Relaxed structures from a DFT study of Sc on In's site at the antiphase boundary on (110) in InAs (F-43m)

They can include metastable forms and reference structures, such as a clean host or a free molecule. Learned potentials proposed many of the starting structures, and made any amorphous part.

A guest at one site (As64In63Sc), relaxed in r2SCAN:
128
Lattice="8.6396 -6.1091 0 8.6396 6.1091 0 0 0 34.6394" pbc="T T T"
As 4.321 -1.239 1.006
As 8.64 -1.235 1.007
As 12.959 -1.239 1.006
As 8.64 4.871 1.01
In 6.483 -2.764 1.076
In 10.797 -2.764 1.076
In 6.48 3.344 1.082
In 10.8 3.344 1.082
In 4.317 0.301 3.147
In 12.963 0.301 3.147
In 8.64 -5.829 3.165
As 6.485 -4.289 3.242
As 10.796 -4.289 3.243
In 8.64 0.285 3.165
As 6.482 1.816 3.246
As 10.798 1.816 3.246
As 4.305 -1.202 5.309
As 8.64 -1.232 5.32
As 12.975 -1.202 5.309
As 8.64 4.869 5.336
In 6.452 -2.72 5.391
In 10.828 -2.719 5.391
In 6.468 3.352 5.414
In 10.812 3.353 5.414
Sc 8.64 -5.725 7.37
As 6.395 -4.341 7.543
As 10.885 -4.341 7.543
As 6.487 1.713 7.545
As 10.794 1.713 7.544
In 4.354 0.118 7.604
In 8.64 0.139 7.583
In 12.926 0.118 7.604
In 8.64 4.502 9.484
As 6.475 -3.247 9.735
As 10.805 -3.247 9.735
In 4.295 -1.695 9.692
In 8.64 -1.671 9.673
In 12.985 -1.695 9.692
As 6.509 2.854 9.715
As 10.771 2.854 9.715
In 6.476 1.207 11.84
In 10.805 1.207 11.84
As 4.313 -0.306 11.939
As 8.64 -0.308 11.934
As 12.968 -0.306 11.938
In 2.135 1.187 11.857
In 15.146 1.188 11.857
As 8.641 5.752 11.87
As 6.483 -3.349 14
As 10.798 -3.349 14
As 6.482 2.759 13.997
As 10.799 2.759 13.997
In 4.319 -1.828 14.087
In 8.64 -1.823 14.09
In 12.961 -1.828 14.087
In 8.64 4.29 14.061
As 4.321 -0.293 16.235
As 8.64 -0.291 16.238
As 12.96 -0.293 16.235
In 2.159 1.232 16.164
In 6.48 1.235 16.163
In 10.801 1.235 16.163
In 15.122 1.232 16.164
As 8.64 5.812 16.224
As 6.481 -3.348 18.327
As 10.8 -3.348 18.327
As 6.48 2.763 18.326
As 10.801 2.763 18.326
In 4.321 -1.82 18.397
In 8.64 -1.821 18.398
In 12.959 -1.82 18.397
In 8.64 4.289 18.39
In 2.16 1.231 20.475
In 6.481 1.232 20.475
In 10.8 1.233 20.475
In 15.12 1.231 20.475
As 4.321 -0.293 20.564
As 8.64 -0.293 20.564
As 12.96 -0.293 20.564
As 8.64 5.815 20.56
As 6.481 -3.366 22.635
As 10.8 -3.366 22.635
As 6.48 2.744 22.635
As 10.8 2.744 22.635
In 4.321 -1.848 22.718
In 8.64 -1.848 22.719
In 12.96 -1.848 22.718
In 8.64 4.262 22.717
As 4.321 -0.2 24.852
As 8.64 -0.2 24.852
As 12.96 -0.2 24.852
In 2.161 1.378 24.899
In 6.481 1.379 24.899
In 10.8 1.379 24.899
In 15.12 1.378 24.899
As 8.64 5.909 24.852
In 6.481 -2.91 26.98
In 10.8 -2.91 26.98
As 4.321 -1.332 27.03
As 8.64 -1.331 27.03
As 12.96 -1.332 27.03
In 6.48 3.199 26.981
In 10.8 3.199 26.981
As 8.64 4.777 27.03
In 8.64 -5.793 29.162
As 6.48 -4.275 29.246
As 10.8 -4.275 29.246
In 4.321 0.317 29.16
In 8.64 0.317 29.161
In 12.96 0.317 29.16
As 6.48 1.835 29.247
As 10.8 1.835 29.247
As 4.321 -1.238 31.317
As 8.64 -1.237 31.318
As 12.96 -1.238 31.317
As 8.64 4.872 31.321
In 6.481 -2.763 31.404
In 10.8 -2.763 31.404
In 6.48 3.346 31.406
In 10.8 3.347 31.406
In 8.64 -5.818 33.485
In 4.321 0.289 33.482
In 8.64 0.291 33.483
In 12.959 0.288 33.482
As 6.479 -4.293 33.555
As 10.801 -4.293 33.555
As 6.48 1.817 33.557
As 10.8 1.817 33.557

A guest at one site (As64In63Sc), relaxed in r2SCAN:
128
Lattice="8.6396 -6.1091 0 8.6396 6.1091 0 0 0 34.6394" pbc="T T T"
As 4.322 -1.236 1
As 8.642 -1.234 1.005
As 12.959 -1.233 1.005
As 8.64 4.873 1.001
In 6.484 -2.759 1.073
In 10.801 -2.767 1.073
In 10.801 3.347 1.077
In 6.478 3.35 1.074
In 8.653 -5.807 3.144
In 4.31 0.302 3.144
As 6.487 -4.282 3.24
In 8.629 0.302 3.155
In 12.972 0.302 3.154
As 6.475 1.828 3.24
As 10.801 1.816 3.239
As 10.801 -4.263 3.263
As 4.31 -1.209 5.311
As 8.658 -1.241 5.29
As 12.945 -1.24 5.29
As 8.654 4.901 5.311
Sc 10.801 -2.751 5.428
In 6.471 -2.722 5.398
In 6.493 3.388 5.398
In 10.801 3.367 5.396
As 6.486 -4.39 7.523
As 6.475 1.719 7.524
As 10.8 1.71 7.522
In 8.656 -5.966 7.587
As 10.8 -4.36 7.581
In 4.305 0.144 7.586
In 8.631 0.132 7.559
In 12.969 0.132 7.559
As 6.482 -3.262 9.705
In 4.323 -1.687 9.659
In 8.64 -1.675 9.66
In 12.961 -1.675 9.661
As 6.479 2.847 9.705
As 10.8 2.846 9.698
In 8.638 4.422 9.66
As 10.8 -3.254 9.759
In 6.478 1.206 11.841
In 10.8 1.206 11.838
In 15.122 1.206 11.841
As 4.322 -0.318 11.925
As 8.638 -0.31 11.925
As 12.962 -0.31 11.926
In 2.161 1.196 11.867
As 8.639 5.791 11.925
As 6.483 -3.349 13.997
As 10.8 -3.347 14.01
As 6.478 2.76 13.998
As 10.8 2.76 13.995
In 4.322 -1.826 14.085
In 8.64 -1.821 14.085
In 12.96 -1.821 14.085
In 8.639 4.283 14.085
As 4.32 -0.293 16.234
As 8.64 -0.29 16.234
As 12.96 -0.29 16.234
In 2.16 1.235 16.172
In 6.479 1.235 16.164
In 10.8 1.236 16.162
In 15.121 1.235 16.164
As 8.64 5.816 16.234
As 6.481 -3.345 18.326
As 10.8 -3.344 18.331
As 6.479 2.764 18.326
As 10.8 2.764 18.325
In 4.321 -1.819 18.397
In 8.64 -1.818 18.398
In 12.96 -1.818 18.398
In 8.64 4.29 18.398
In 2.16 1.233 20.478
In 6.48 1.234 20.476
In 10.8 1.234 20.475
In 15.12 1.234 20.476
As 4.32 -0.292 20.563
As 8.64 -0.29 20.563
As 12.96 -0.291 20.563
As 8.64 5.818 20.563
As 6.481 -3.363 22.634
As 10.8 -3.363 22.635
As 6.48 2.746 22.634
As 10.8 2.746 22.633
In 4.321 -1.845 22.719
In 8.64 -1.845 22.719
In 12.96 -1.845 22.719
In 8.64 4.264 22.719
As 4.32 -0.196 24.85
As 8.64 -0.196 24.85
As 12.96 -0.196 24.85
In 2.16 1.382 24.899
In 6.48 1.382 24.899
In 10.8 1.382 24.898
In 15.12 1.382 24.898
As 8.64 5.913 24.85
In 6.481 -2.906 26.979
In 10.8 -2.906 26.979
As 4.32 -1.328 27.027
As 8.64 -1.328 27.028
As 12.96 -1.328 27.027
In 6.48 3.203 26.979
In 10.8 3.203 26.98
As 8.64 4.781 27.028
In 8.64 -5.789 29.159
As 6.481 -4.271 29.244
As 10.8 -4.271 29.243
In 4.32 0.32 29.159
In 8.64 0.321 29.159
In 12.96 0.321 29.159
As 6.48 1.838 29.244
As 10.8 1.838 29.244
As 4.32 -1.234 31.315
As 8.64 -1.233 31.315
As 12.961 -1.233 31.315
As 8.641 4.875 31.315
In 6.48 -2.759 31.402
In 10.8 -2.757 31.4
In 6.481 3.35 31.402
In 10.8 3.35 31.403
In 8.64 -5.815 33.48
As 10.8 -4.288 33.548
In 4.321 0.295 33.479
In 8.642 0.293 33.482
In 12.959 0.293 33.482
As 6.48 -4.289 33.552
As 6.481 1.82 33.552
As 10.8 1.821 33.553

A guest at one site (As64In63Sc), relaxed in r2SCAN:
128
Lattice="8.6396 -6.1091 0 8.6396 6.1091 0 0 0 34.6394" pbc="T T T"
As 4.315 -1.235 1.006
As 8.642 -1.244 1.006
As 12.968 -1.235 1.007
As 8.642 4.886 1.032
In 6.472 -2.762 1.08
In 10.811 -2.762 1.08
In 6.492 3.344 1.069
In 10.792 3.344 1.07
Sc 8.642 -5.796 3.176
As 6.483 -4.291 3.246
As 10.801 -4.291 3.246
In 4.328 0.304 3.154
In 8.641 0.286 3.157
In 12.955 0.305 3.154
As 6.489 1.819 3.24
As 10.793 1.818 3.24
As 4.311 -1.209 5.316
As 8.641 -1.225 5.314
As 12.971 -1.209 5.316
As 8.642 4.877 5.289
In 6.464 -2.727 5.391
In 10.818 -2.727 5.392
In 6.481 3.364 5.406
In 10.802 3.362 5.406
As 6.485 -4.385 7.523
As 10.796 -4.386 7.523
As 6.478 1.718 7.534
As 10.803 1.717 7.535
In 8.64 -5.979 7.568
In 4.313 0.148 7.582
In 8.64 0.141 7.576
In 12.968 0.148 7.583
As 6.482 -3.256 9.703
As 10.797 -3.256 9.702
In 4.323 -1.677 9.659
In 8.64 -1.675 9.659
In 12.957 -1.677 9.659
As 6.479 2.856 9.708
As 10.8 2.857 9.708
In 8.639 4.434 9.662
In 2.161 1.208 11.837
In 6.48 1.208 11.841
In 10.799 1.209 11.84
In 15.119 1.208 11.838
As 4.321 -0.31 11.923
As 8.64 -0.31 11.924
As 12.959 -0.31 11.923
As 8.64 5.8 11.924
As 6.48 -3.346 13.994
As 10.8 -3.346 13.994
As 6.48 2.764 13.996
As 10.8 2.764 13.996
In 4.321 -1.82 14.083
In 8.64 -1.821 14.083
In 12.959 -1.82 14.083
In 8.64 4.289 14.083
As 4.32 -0.289 16.233
As 8.64 -0.29 16.232
As 12.96 -0.289 16.233
In 2.16 1.238 16.161
In 6.48 1.238 16.162
In 10.8 1.238 16.162
In 15.12 1.238 16.161
As 8.64 5.82 16.232
As 6.48 -3.343 18.324
As 10.8 -3.343 18.324
As 6.48 2.766 18.325
As 10.8 2.766 18.325
In 4.32 -1.817 18.396
In 8.64 -1.817 18.396
In 12.96 -1.817 18.396
In 8.64 4.293 18.396
In 2.16 1.235 20.474
In 6.48 1.235 20.475
In 10.8 1.235 20.475
In 15.12 1.235 20.474
As 4.32 -0.29 20.562
As 8.64 -0.29 20.562
As 12.96 -0.29 20.562
As 8.64 5.819 20.562
As 6.48 -3.363 22.633
As 10.8 -3.363 22.633
As 6.48 2.747 22.634
As 10.8 2.747 22.634
In 4.32 -1.844 22.718
In 8.64 -1.845 22.718
In 12.96 -1.844 22.718
In 8.64 4.265 22.718
As 4.32 -0.197 24.851
As 8.64 -0.197 24.851
As 12.96 -0.197 24.851
In 2.16 1.381 24.899
In 6.48 1.381 24.899
In 10.8 1.381 24.899
In 15.12 1.381 24.899
As 8.64 5.912 24.851
In 6.48 -2.908 26.981
In 10.8 -2.908 26.981
As 4.32 -1.329 27.028
As 8.64 -1.33 27.028
As 12.96 -1.329 27.028
In 6.48 3.201 26.981
In 10.8 3.201 26.981
As 8.64 4.78 27.028
In 8.641 -5.79 29.16
As 6.48 -4.273 29.245
As 10.801 -4.273 29.246
In 4.321 0.317 29.162
In 8.64 0.317 29.162
In 12.96 0.317 29.162
As 6.481 1.836 29.245
As 10.8 1.836 29.246
As 4.322 -1.239 31.316
As 8.64 -1.237 31.318
As 12.96 -1.239 31.316
As 8.641 4.872 31.316
In 6.482 -2.765 31.406
In 10.799 -2.764 31.406
In 6.481 3.347 31.405
In 10.8 3.347 31.405
In 8.641 -5.832 33.489
In 4.318 0.289 33.481
In 8.641 0.287 33.486
In 12.964 0.289 33.481
As 6.483 -4.295 33.556
As 10.798 -4.294 33.555
As 6.48 1.812 33.551
As 10.802 1.812 33.551

A guest at one site (As64In63Sc), relaxed in r2SCAN:
128
Lattice="8.6396 -6.1091 0 8.6396 6.1091 0 0 0 34.6394" pbc="T T T"
As 4.314 -1.234 1.006
As 8.654 -1.247 1.003
As 12.95 -1.247 1.001
As 8.649 4.876 1.006
In 6.477 -2.751 1.076
Sc 10.802 -2.769 1.075
In 10.801 3.34 1.076
In 6.487 3.357 1.075
In 8.631 0.294 3.149
In 12.971 0.292 3.149
In 8.649 -5.818 3.165
As 6.487 -4.289 3.239
As 10.802 -4.279 3.243
In 4.314 0.291 3.165
As 6.475 1.821 3.24
As 10.801 1.811 3.24
As 4.323 -1.225 5.318
As 8.642 -1.218 5.313
As 12.96 -1.218 5.313
As 8.639 4.884 5.318
In 6.484 -2.739 5.398
In 10.801 -2.741 5.41
In 6.478 3.37 5.399
In 10.801 3.368 5.394
As 6.481 -4.386 7.531
As 10.8 -4.386 7.538
As 6.48 1.723 7.532
As 10.8 1.724 7.53
In 8.64 -5.964 7.579
In 4.321 0.145 7.579
In 8.64 0.144 7.577
In 12.96 0.145 7.577
As 6.481 -3.253 9.708
As 10.8 -3.252 9.712
In 4.32 -1.675 9.66
In 8.64 -1.674 9.66
In 12.961 -1.673 9.66
As 6.48 2.857 9.708
As 10.8 2.856 9.707
In 8.64 4.434 9.661
In 2.161 1.209 11.843
In 6.48 1.21 11.841
In 10.8 1.21 11.841
In 15.12 1.21 11.841
As 4.321 -0.309 11.925
As 8.64 -0.308 11.925
As 12.96 -0.308 11.925
As 8.64 5.8 11.925
As 6.48 -3.344 13.996
As 10.8 -3.344 13.997
As 6.48 2.765 13.997
As 10.8 2.765 13.996
In 4.32 -1.819 14.084
In 8.64 -1.819 14.084
In 12.96 -1.819 14.084
In 8.64 4.29 14.084
As 4.32 -0.288 16.233
As 8.64 -0.288 16.233
As 12.96 -0.288 16.233
In 2.16 1.239 16.162
In 6.48 1.239 16.162
In 10.8 1.239 16.162
In 15.12 1.239 16.162
As 8.64 5.821 16.234
As 6.48 -3.342 18.325
As 10.8 -3.342 18.325
As 6.48 2.767 18.325
As 10.8 2.767 18.325
In 4.32 -1.815 18.396
In 8.64 -1.815 18.396
In 12.96 -1.815 18.396
In 8.64 4.294 18.396
In 2.16 1.236 20.474
In 6.48 1.237 20.475
In 10.8 1.237 20.475
In 15.12 1.237 20.474
As 4.32 -0.289 20.562
As 8.64 -0.289 20.562
As 12.96 -0.289 20.562
As 8.64 5.82 20.562
As 6.48 -3.361 22.633
As 10.8 -3.361 22.632
As 6.48 2.748 22.633
As 10.8 2.748 22.634
In 4.32 -1.844 22.718
In 8.64 -1.843 22.718
In 12.96 -1.844 22.718
In 8.64 4.266 22.718
As 4.32 -0.196 24.85
As 8.64 -0.196 24.851
As 12.96 -0.196 24.851
In 2.16 1.382 24.897
In 6.48 1.382 24.898
In 10.8 1.382 24.899
In 15.119 1.382 24.898
As 8.64 5.913 24.85
In 6.48 -2.907 26.979
In 10.8 -2.906 26.976
As 4.32 -1.329 27.027
As 8.64 -1.328 27.028
As 12.96 -1.328 27.028
In 6.48 3.202 26.98
In 10.8 3.202 26.981
As 8.64 4.78 27.027
In 8.64 -5.79 29.16
As 6.48 -4.274 29.243
As 10.8 -4.271 29.239
In 4.32 0.319 29.16
In 8.641 0.317 29.164
In 12.959 0.317 29.163
As 6.48 1.835 29.244
As 10.8 1.836 29.245
As 4.322 -1.242 31.31
As 8.643 -1.236 31.32
As 12.957 -1.235 31.32
As 8.639 4.867 31.311
In 6.486 -2.761 31.4
In 10.801 -2.771 31.404
In 6.475 3.348 31.401
In 10.8 3.344 31.406
In 8.646 -5.823 33.472
In 4.317 0.285 33.472
In 8.629 0.295 33.489
In 12.973 0.296 33.488
As 6.488 -4.286 33.552
As 10.802 -4.29 33.566
As 6.474 1.822 33.552
As 10.801 1.812 33.554
